Relaxed structures: Ni7Ag2

One point defect at a time was put into Ni7Ag2: Ni vacancy (next to 6 Ag and 6 Ni); Ni-on-Ag antisite. The perfect cell has 27 atoms. Its lattice was held, and the atoms relaxed.

Ni7Ag2 (P-31m), spin-polarized, relaxed in PBEsol (our DFT code):
{"group": "P-31m", "cell": {"a": 4.449, "c": 6.215}, "sites": [["Ag", "2c", "1/3", "2/3", 0], ["Ni", "1a", 0, 0, 0], ["Ni", "6k", 0, 0.3255, 0.6538]]}

Ni7Ag2 (P-31m), spin-polarized, relaxed in BEEF-vdW (VASP):
{"group": "P-31m", "cell": {"a": 4.558, "c": 6.369}, "sites": [["Ag", "2c", "1/3", "2/3", 0], ["Ni", "1a", 0, 0, 0], ["Ni", "6k", 0, 0.3247, 0.347]]}

A neutral Ni vacancy (next to 6 Ag and 6 Ni) in Ni7Ag2 (P-31m), 27-atom cell, spin-polarized, relaxed in PBEsol (our DFT code):
{"group": "R-3m", "cell": {"a": 7.706, "c": 18.645}, "sites": [["Ag", "18f", 0, 0.3293, 0], ["Ni", "6c", 0, 0, 0.3345], ["Ni", "18h", 0.1086, 0.2172, 0.219], ["Ni", "18h", 0.1092, 0.2184, 0.8829], ["Ni", "18h", 0.1093, 0.2186, 0.5513]]}

A neutral Ni vacancy (next to 6 Ag and 6 Ni) in Ni7Ag2 (P-31m), 27-atom cell, spin-polarized, relaxed in BEEF-vdW (VASP):
{"group": "R-3m", "cell": {"a": 7.894, "c": 19.106}, "sites": [["Ag", "18f", 0, 0.3292, 0], ["Ni", "6c", 0, 0, 0.3347], ["Ni", "18h", 0.1083, 0.2166, 0.2188], ["Ni", "18h", 0.109, 0.218, 0.551], ["Ni", "18h", 0.1092, 0.2185, 0.8824]]}

A neutral Ni-on-Ag antisite in Ni7Ag2 (P-31m), 27-atom cell, spin-polarized, relaxed in PBEsol (our DFT code):
{"group": "R32", "cell": {"a": 7.706, "c": 18.645}, "sites": [["Ag", "6c", 0, 0, 0.3332], ["Ag", "9d", 0, 0.3278, 0], ["Ni", "3a", 0, 0, 0], ["Ni", "9d", 0, 0.6727, 0], ["Ni", "18f", 0.1047, 0.8856, 0.8865], ["Ni", "18f", 0.1082, 0.558, 0.8845], ["Ni", "18f", 0.1086, 0.8841, 0.5513]]}

A neutral Ni-on-Ag antisite in Ni7Ag2 (P-31m), 27-atom cell, spin-polarized, relaxed in BEEF-vdW (VASP):
{"group": "R32", "cell": {"a": 7.894, "c": 19.106}, "sites": [["Ag", "6c", 0, 0, 0.1668], ["Ag", "9e", 0, 0.328, 0.5], ["Ni", "3b", 0, 0, 0.5], ["Ni", "9e", 0, 0.6734, 0.5], ["Ni", "18f", 0.1043, 0.8854, 0.3865], ["Ni", "18f", 0.108, 0.8828, 0.7176], ["Ni", "18f", 0.1084, 0.8837, 0.051]]}
